Relaxed structures: R-3c LaAlO3(11-20) on Pm-3m SrTiO3(110)

1 cell of LaAlO3(11-20) on 2 of SrTiO3(110), with [1-10-1] along [1-10]; the film is strained by +3.5% and +3.1% in the plane and −1.4% along its normal. The learned potential PET-MAD placed the film on the substrate, for up to three pairs of terminations. DFT then relaxed up to 6 Å on each side of the interface, with the rest of the substrate held and the rest of the film rigid, and the same atoms of each slab alone.

The interface (14 Al, 14 La, 84 O, 14 Sr and 14 Ti atoms), relaxed in r2SCAN+rVV10:
140
Lattice="0 5.5182 0 -7.804 0 0 0 0 50.4" pbc="T T F"
O -5.85 4.438 6.682
O -1.948 4.438 6.682
O -7.802 2.602 7.587
O -3.9 2.602 7.587
Ti -5.852 3.034 7.71
Ti -1.95 3.034 7.71
Sr -7.802 0.075 7.764
Sr -3.901 0.075 7.764
O -5.852 1.203 9.001
O -1.95 1.203 9.001
O -5.854 3.964 9.261
O -1.952 3.964 9.261
Ti -5.851 0.065 10.488
Ti -1.949 0.065 10.488
Sr -7.803 2.793 10.534
Sr -3.901 2.793 10.534
O -3.902 5.502 10.496
O 0 5.502 10.496
O -5.853 1.38 11.88
O -1.951 1.38 11.88
O -5.853 4.139 11.88
O -1.951 4.139 11.88
Sr -3.902 0 13.26
Sr 0 0 13.26
Ti -5.853 2.759 13.26
O -3.902 2.759 13.26
Ti -1.951 2.759 13.26
O 0 2.759 13.26
O -5.853 1.38 14.64
O -1.951 1.38 14.64
O -5.853 4.139 14.64
O -1.951 4.139 14.64
Ti -5.853 0 16.019
O -3.902 0 16.019
Ti -1.951 0 16.019
O 0 0 16.019
Sr -3.902 2.759 16.019
Sr 0 2.759 16.019
O -5.853 1.38 17.399
O -1.951 1.38 17.399
O -5.853 4.139 17.399
O -1.951 4.139 17.399
Sr -3.902 0 18.778
Sr 0 0 18.778
Ti -5.853 2.759 18.778
O -3.902 2.759 18.778
Ti -1.951 2.759 18.778
O 0 2.759 18.778
O -5.83 1.349 20.123
O -1.966 4.167 20.126
O -1.97 1.405 20.18
O -5.839 4.111 20.183
O -7.803 0.009 21.481
Ti -5.868 0.004 21.537
Sr -3.904 2.76 21.516
Sr -0.003 2.761 21.517
Ti -1.951 5.515 21.538
O -3.901 5.511 21.586
O -5.902 1.447 22.846
O -1.885 4.075 22.847
O -1.906 1.33 22.96
O -5.912 4.191 22.961
O -3.902 2.776 24.229
Sr -3.904 0.002 24.29
Sr -0.002 0.002 24.29
Ti -5.849 2.744 24.29
Ti -1.96 2.778 24.292
O 0 2.747 24.418
O -5.768 1.306 25.578
O -2.015 4.219 25.576
O -2.034 1.473 25.746
O -5.795 4.051 25.745
O -0.002 0.021 26.914
Al -5.863 0.01 26.968
La -3.906 2.769 26.988
La -0.001 2.763 27.004
Al -1.945 5.516 26.968
O -3.904 5.5 27.108
O -5.926 1.505 28.185
O -1.859 4.019 28.184
O -1.882 1.278 28.386
O -5.947 4.244 28.384
O -3.904 2.776 29.484
La -3.905 0.005 29.606
La -0.004 0.006 29.583
Al -5.85 2.764 29.609
Al -1.958 2.762 29.609
O -0.002 2.751 29.719
O -5.745 1.272 30.818
O -2.052 4.257 30.816
O -2.061 1.499 31.025
O -5.757 4.029 31.023
O -0.002 0.006 32.088
Al -5.855 0.005 32.237
Al -1.953 0.005 32.236
La -3.906 2.764 32.221
La -0.005 2.765 32.252
O -3.905 0.002 32.383
O -5.965 1.48 33.462
O -1.839 4.047 33.46
O -1.841 1.29 33.647
O -5.97 4.239 33.647
O -3.904 2.765 34.725
La -3.907 0.006 34.889
La -0.004 0.005 34.858
Al -5.855 2.764 34.873
Al -1.953 2.764 34.873
O -0.003 2.761 35.019
O -5.74 1.288 36.097
O -2.063 4.239 36.099
O -2.068 1.48 36.284
O -5.743 4.049 36.284
O -0.002 0.006 37.361
Al -5.855 0.005 37.51
Al -1.953 0.005 37.509
La -3.906 2.764 37.494
La -0.005 2.765 37.525
O -3.905 0.002 37.656
O -5.938 1.569 38.647
O -1.866 3.96 38.648
O -1.875 1.231 38.99
O -5.936 4.298 38.991
La -3.909 0.008 40.138
La -0.005 0.008 40.149
Al -5.866 2.763 40.145
O -3.905 2.765 40.088
Al -1.942 2.767 40.146
O -0.003 2.762 40.25
O -5.815 1.208 41.17
O -1.993 4.321 41.17
O -1.989 1.521 41.766
O -5.821 4.009 41.765
O -0.004 0.004 42.713
Al -5.836 0.231 42.683
Al -1.973 5.3 42.682
O -3.906 0.005 42.794
La -0.004 2.769 42.838
La -3.907 2.768 42.853
O -5.866 1.713 43.742
O -1.946 3.817 43.742

The strained slab of R-3c LaAlO3(11-20) alone (14 Al, 14 La and 42 O atoms), relaxed in r2SCAN+rVV10:
70
Lattice="0 5.5182 0 -7.804 0 0 0 0 32" pbc="T T F"
O -1.964 1.706 7.128
O -5.848 3.824 7.127
La -3.906 2.766 8.02
La -0.004 2.765 8.007
O -0.004 0.006 8.074
O -3.904 0.003 8.155
Al -1.935 0.231 8.186
Al -5.877 5.298 8.186
O -5.89 1.523 9.096
O -1.919 4.005 9.097
O -1.913 1.202 9.699
O -5.899 4.326 9.698
O -3.905 2.765 10.606
La -3.906 0.005 10.719
La -0.004 0.006 10.734
Al -5.845 2.768 10.721
Al -1.966 2.761 10.721
O -0.003 2.762 10.773
O -5.776 1.228 11.873
O -2.032 4.301 11.873
O -2.042 1.57 12.22
O -5.771 3.958 12.219
O -0.003 0.006 13.216
La -3.907 2.764 13.349
Al -5.856 0.005 13.364
Al -1.954 0.005 13.364
La -0.005 2.765 13.38
O -3.905 0.002 13.51
O -5.966 1.48 14.59
O -1.839 4.047 14.588
O -1.842 1.29 14.775
O -5.971 4.239 14.775
O -3.905 2.765 15.852
La -3.907 0.006 16.016
La -0.005 0.005 15.985
Al -5.856 2.764 16
Al -1.954 2.764 16.001
O -0.004 2.761 16.147
O -5.741 1.288 17.225
O -2.064 4.239 17.226
O -2.069 1.48 17.411
O -5.743 4.049 17.412
O -0.003 0.006 18.489
Al -5.856 0.005 18.637
Al -1.954 0.005 18.637
La -3.907 2.764 18.622
La -0.005 2.765 18.653
O -3.905 0.002 18.783
O -5.939 1.569 19.775
O -1.866 3.96 19.775
O -1.876 1.231 20.118
O -5.936 4.298 20.119
O -3.905 2.765 21.216
La -3.909 0.008 21.265
La -0.006 0.007 21.277
Al -5.867 2.763 21.273
Al -1.943 2.767 21.273
O -0.004 2.762 21.378
O -5.815 1.208 22.297
O -1.994 4.321 22.298
O -1.99 1.521 22.894
O -5.822 4.009 22.892
O -0.005 0.004 23.841
Al -5.837 0.231 23.81
Al -1.973 5.3 23.809
O -3.907 0.004 23.922
La -3.908 2.768 23.981
La -0.005 2.769 23.965
O -5.867 1.713 24.87
O -1.946 3.817 24.87

The interface (14 Al, 14 La, 84 O, 14 Sr and 14 Ti atoms), relaxed in r2SCAN+rVV10:
140
Lattice="0 5.5182 0 -7.804 0 0 0 0 50.4" pbc="T T F"
O -5.85 4.438 6.655
O -1.948 4.438 6.655
O -7.802 2.602 7.561
O -3.9 2.602 7.561
Sr -7.802 0.075 7.737
Sr -3.901 0.075 7.737
Ti -5.852 3.034 7.684
Ti -1.95 3.034 7.684
O -5.852 1.203 8.974
O -1.95 1.203 8.974
O -5.854 3.964 9.234
O -1.952 3.964 9.234
Ti -5.851 0.065 10.461
Ti -1.949 0.065 10.461
Sr -7.803 2.793 10.507
Sr -3.901 2.793 10.507
O -3.902 5.502 10.469
O 0 5.502 10.469
O -5.853 1.38 11.854
O -1.951 1.38 11.854
O -5.853 4.139 11.854
O -1.951 4.139 11.854
Sr -3.902 0 13.233
Sr 0 0 13.233
Ti -5.853 2.759 13.233
O -3.902 2.759 13.233
Ti -1.951 2.759 13.233
O 0 2.759 13.233
O -5.853 1.38 14.613
O -1.951 1.38 14.613
O -5.853 4.139 14.613
O -1.951 4.139 14.613
Ti -5.853 0 15.993
O -3.902 0 15.993
Ti -1.951 0 15.993
O 0 0 15.993
Sr -3.902 2.759 15.993
Sr 0 2.759 15.993
O -5.853 1.38 17.372
O -1.951 1.38 17.372
O -5.853 4.139 17.372
O -1.951 4.139 17.372
Sr -3.902 0 18.752
Sr 0 0 18.752
Ti -5.853 2.759 18.752
O -3.902 2.759 18.752
Ti -1.951 2.759 18.752
O 0 2.759 18.752
O -5.833 1.348 20.097
O -1.967 4.166 20.099
O -1.964 1.404 20.153
O -5.835 4.11 20.156
Ti -5.875 0.004 21.51
Sr -3.908 2.76 21.49
Sr -0.006 2.76 21.491
O -7.8 5.516 21.457
Ti -1.958 5.515 21.511
O -3.898 0 21.557
O -5.906 1.444 22.82
O -1.895 4.075 22.822
O -1.897 1.331 22.932
O -5.899 4.189 22.935
O -3.901 2.756 24.207
Sr -3.906 0 24.264
Sr -0.005 0 24.264
Ti -5.851 2.741 24.265
Ti -1.962 2.776 24.265
O -7.802 2.761 24.388
O -5.782 1.301 25.55
O -2.024 4.213 25.552
O -2.016 1.467 25.718
O -5.782 4.047 25.72
Al -5.862 0.005 26.942
Al -1.943 5.511 26.942
O 0 5.512 26.89
La -3.904 2.76 26.962
La -0.002 2.76 26.977
O -3.902 0 27.079
O -5.936 1.5 28.157
O -1.871 4.015 28.159
O -1.869 1.275 28.358
O -5.931 4.241 28.359
O -3.902 2.755 29.458
La -0.001 -0.001 29.556
Al -5.848 2.758 29.583
Al -1.957 2.757 29.582
La -3.903 5.518 29.579
O -0.001 2.758 29.692
O -5.748 1.264 30.79
O -2.055 4.248 30.791
O -2.054 1.491 30.996
O -5.75 4.021 30.997
O 0 5.517 32.062
La -3.904 2.757 32.194
La -0.002 2.758 32.226
Al -5.853 5.516 32.21
Al -1.951 5.516 32.21
O -3.902 5.513 32.356
O -5.963 1.473 33.436
O -1.836 4.04 33.434
O -1.838 1.282 33.621
O -5.968 4.232 33.62
O -3.902 2.758 34.698
Al -5.853 2.757 34.846
Al -1.951 2.757 34.847
La -0.002 5.516 34.831
La -3.904 5.517 34.862
O 0 2.754 34.992
O -5.738 1.281 36.071
O -2.061 4.232 36.072
O -2.066 1.473 36.257
O -5.74 4.042 36.257
O 0 5.517 37.335
La -3.904 2.757 37.467
La -0.002 2.758 37.499
Al -5.853 5.516 37.483
Al -1.951 5.516 37.483
O -3.902 5.513 37.629
O -5.941 1.558 38.627
O -1.834 1.392 38.772
O -1.835 4.14 38.815
O -5.977 4.285 38.951
O -3.908 2.862 40.011
Al -1.937 2.742 40.124
Al -5.864 2.757 40.121
La -3.876 5.423 40.12
La -0.027 5.505 40.109
O -7.8 2.712 40.259
O -5.726 1.205 41.164
O -2.103 1.293 41.257
O -1.975 4.072 41.604
O -5.827 3.993 41.715
O -0.014 0.02 42.636
Al -5.811 0.139 42.63
Al -1.984 0.168 42.66
La -7.799 2.589 42.832
La -3.896 2.603 42.807
O -3.892 5.415 42.808
O -5.854 1.619 43.711
O -1.941 1.646 43.769

The strained slab of R-3c LaAlO3(11-20) alone (14 Al, 14 La and 42 O atoms), relaxed in r2SCAN+rVV10:
70
Lattice="0 5.5182 0 -7.804 0 0 0 0 32" pbc="T T F"
O -5.844 1.647 7.078
O -1.952 1.63 7.14
La -7.797 2.631 8.024
La -3.902 2.618 8
O -7.797 5.4 8.024
O -3.912 0.01 8.195
Al -1.909 0.149 8.207
Al -5.892 0.177 8.177
O -1.928 3.995 9.128
O -5.875 4.068 9.22
O -6.01 1.287 9.583
O -1.821 1.2 9.678
O -3.897 2.711 10.568
Al -5.84 2.739 10.717
Al -1.964 2.758 10.717
La -7.78 5.433 10.73
La -3.922 5.503 10.726
O -0.006 2.861 10.825
O -2.077 4.286 11.888
O -5.736 4.138 12.02
O -5.739 1.387 12.064
O -2.042 1.558 12.212
O -0.001 5.516 13.216
La -3.904 2.756 13.348
La -0.003 2.757 13.379
Al -5.853 5.515 13.364
Al -1.951 5.515 13.364
O -3.903 5.512 13.51
O -5.963 1.471 14.589
O -1.837 4.039 14.588
O -1.839 1.281 14.775
O -5.968 4.23 14.774
O -3.902 2.757 15.852
Al -5.853 2.756 16
Al -1.951 2.756 16
La -3.905 5.516 16.016
La -0.002 5.515 15.985
O -0.001 2.753 16.146
O -5.739 1.28 17.224
O -2.061 4.231 17.226
O -2.066 1.471 17.411
O -5.741 4.04 17.411
O -0.001 5.516 18.488
La -3.904 2.756 18.621
Al -5.853 5.515 18.637
Al -1.951 5.515 18.637
La -0.003 2.757 18.652
O -3.903 5.512 18.783
O -5.942 1.556 19.78
O -1.835 1.391 19.926
O -1.835 4.139 19.969
O -5.977 4.284 20.105
O -3.909 2.86 21.165
Al -1.937 2.741 21.277
Al -5.865 2.756 21.275
La -3.877 5.422 21.273
La -0.028 5.503 21.263
O -7.8 2.711 21.413
O -5.727 1.204 22.317
O -2.104 1.291 22.411
O -1.975 4.071 22.758
O -5.827 3.992 22.869
O -0.015 0.019 23.79
Al -5.811 0.137 23.784
Al -1.985 0.167 23.814
La -7.8 2.588 23.986
La -3.897 2.601 23.961
O -3.893 5.413 23.962
O -5.855 1.618 24.864
O -1.942 1.644 24.923

The interface (14 Al, 14 La, 84 O, 14 Sr and 14 Ti atoms), relaxed in r2SCAN+rVV10:
140
Lattice="0 5.5182 0 -7.804 0 0 0 0 50.4" pbc="T T F"
O -5.85 4.438 6.668
O -1.948 4.438 6.668
O -7.802 2.602 7.574
O -3.9 2.602 7.574
Sr -7.802 0.075 7.75
Sr -3.901 0.075 7.75
Ti -5.852 3.034 7.696
Ti -1.95 3.034 7.696
O -5.852 1.203 8.987
O -1.95 1.203 8.987
O -5.854 3.964 9.247
O -1.952 3.964 9.247
Ti -5.851 0.065 10.474
Ti -1.949 0.065 10.474
Sr -7.803 2.793 10.52
Sr -3.901 2.793 10.52
O -3.902 5.502 10.482
O 0 5.502 10.482
O -5.853 1.38 11.867
O -1.951 1.38 11.867
O -5.853 4.139 11.867
O -1.951 4.139 11.867
Sr -3.902 0 13.246
Sr 0 0 13.246
Ti -5.853 2.759 13.246
O -3.902 2.759 13.246
Ti -1.951 2.759 13.246
O 0 2.759 13.246
O -5.853 1.38 14.626
O -1.951 1.38 14.626
O -5.853 4.139 14.626
O -1.951 4.139 14.626
Ti -5.853 0 16.005
O -3.902 0 16.005
Ti -1.951 0 16.005
O 0 0 16.005
Sr -3.902 2.759 16.005
Sr 0 2.759 16.005
O -5.853 1.38 17.385
O -1.951 1.38 17.385
O -5.853 4.139 17.385
O -1.951 4.139 17.385
Sr -3.902 0 18.764
Sr 0 0 18.764
Ti -5.853 2.759 18.764
O -3.902 2.759 18.764
Ti -1.951 2.759 18.764
O 0 2.759 18.764
O -1.931 1.348 20.11
O -5.864 4.167 20.111
O -5.867 1.405 20.167
O -1.939 4.11 20.169
O -3.899 0.008 21.477
Ti -1.971 0.005 21.523
Sr -3.907 2.76 21.504
Sr -0.006 2.761 21.504
Ti -5.86 5.515 21.523
O -7.801 5.51 21.564
O -1.989 1.445 22.832
O -5.795 4.073 22.832
O -5.815 1.329 22.947
O -2.001 4.189 22.947
O 0 2.773 24.229
Sr -3.907 0.003 24.277
Sr -0.005 0.004 24.276
Ti -1.952 2.744 24.277
Ti -5.866 2.779 24.277
O -3.901 2.747 24.392
O -1.875 1.303 25.563
O -5.909 4.22 25.562
O -5.926 1.473 25.733
O -1.899 4.049 25.732
O -3.904 0.017 26.908
Al -1.962 0.009 26.954
La -3.907 2.761 26.989
La -0.006 2.768 26.975
Al -5.846 5.515 26.954
O -0.002 5.502 27.086
O -2.022 1.505 28.17
O -5.768 4.017 28.169
O -5.787 1.276 28.373
O -2.038 4.245 28.371
O -0.001 2.771 29.473
La -3.907 0.004 29.57
La -0.004 0.004 29.59
Al -5.861 2.761 29.595
Al -1.947 2.763 29.595
O -3.903 2.752 29.701
O -1.846 1.271 30.803
O -5.955 4.255 30.803
O -5.961 1.497 31.009
O -1.856 4.028 31.008
O -3.905 0.005 32.074
Al -5.856 0.004 32.222
Al -1.954 0.004 32.222
La -3.907 2.764 32.238
La -0.004 2.763 32.206
O -0.003 0.001 32.368
O -2.063 1.479 33.448
O -5.741 4.046 33.446
O -5.743 1.288 33.633
O -2.068 4.237 33.633
O -0.003 2.764 34.71
La -3.906 0.004 34.843
La -0.005 0.005 34.874
Al -5.855 2.763 34.859
Al -1.954 2.763 34.858
O -3.905 2.76 35.004
O -1.839 1.287 36.083
O -5.965 4.238 36.084
O -5.97 1.478 36.269
O -1.841 4.048 36.269
O -3.905 0.005 37.347
Al -5.856 0.004 37.495
Al -1.954 0.004 37.495
La -3.907 2.764 37.511
La -0.004 2.763 37.48
O -0.003 0.001 37.641
O -5.719 1.454 38.74
O -2.086 4.07 38.74
O -2.041 1.332 38.876
O -5.765 4.193 38.875
O -0.004 2.758 40.035
La -3.908 0.007 40.126
La -0.008 0.008 40.138
Al -5.845 2.737 40.135
Al -1.966 2.789 40.135
O -3.906 2.761 40.27
O -5.933 1.229 41.209
O -1.871 4.291 41.212
O -1.897 1.489 41.712
O -5.912 4.032 41.714
O -3.906 0 42.707
Al -5.88 0.237 42.697
Al -1.929 5.285 42.697
O -0.004 0.002 42.834
La -3.908 2.764 42.824
La -0.005 2.765 42.848
O -5.838 1.728 43.754
O -1.974 3.793 43.756

The strained slab of R-3c LaAlO3(11-20) alone (14 Al, 14 La and 42 O atoms), relaxed in r2SCAN+rVV10:
70
Lattice="0 5.5182 0 -7.804 0 0 0 0 32" pbc="T T F"
O -1.941 1.721 7.1
O -5.878 3.802 7.1
La -3.906 2.762 8
La -0.004 2.76 8.018
O -3.907 5.516 8.021
O -0.005 0.008 8.147
Al -1.983 0.239 8.156
Al -5.832 5.284 8.156
O -5.802 1.496 9.13
O -2.006 4.029 9.132
O -2.037 1.224 9.643
O -5.785 4.302 9.644
O -0.005 2.759 10.572
La -3.905 0.001 10.722
La -0.005 0.001 10.726
Al -1.942 2.732 10.718
Al -5.871 2.792 10.718
O -3.906 2.767 10.809
O -5.944 1.331 11.972
O -1.867 4.194 11.972
O -1.823 1.452 12.11
O -5.992 4.073 12.111
O -3.906 0.005 13.216
La -0.005 2.763 13.348
Al -5.857 0.004 13.364
Al -1.955 0.004 13.364
La -3.908 2.764 13.379
O -0.004 0.001 13.51
O -2.065 1.479 14.589
O -5.742 4.046 14.588
O -5.744 1.289 14.775
O -2.07 4.238 14.774
O -0.004 2.764 15.852
La -3.908 0.004 15.985
La -0.006 0.005 16.016
Al -5.857 2.763 16
Al -1.955 2.763 16
O -3.906 2.76 16.146
O -1.84 1.287 17.224
O -5.967 4.238 17.226
O -5.971 1.479 17.411
O -1.842 4.048 17.411
O -3.906 0.005 18.489
Al -5.857 0.004 18.637
Al -1.955 0.004 18.637
La -0.005 2.763 18.621
La -3.908 2.764 18.652
O -0.004 0.001 18.783
O -5.721 1.455 19.881
O -2.087 4.07 19.881
O -2.042 1.332 20.017
O -5.766 4.194 20.017
O -0.006 2.759 21.177
La -3.91 0.007 21.267
La -0.009 0.009 21.28
Al -5.846 2.737 21.277
Al -1.967 2.789 21.277
O -3.907 2.761 21.412
O -5.934 1.23 22.351
O -1.873 4.292 22.353
O -1.898 1.489 22.854
O -5.913 4.032 22.856
O -3.907 0.001 23.848
Al -5.881 0.238 23.838
Al -1.93 5.286 23.838
O -0.005 0.002 23.976
La -3.909 2.764 23.966
La -0.006 2.765 23.989
O -5.839 1.728 24.896
O -1.975 3.794 24.898
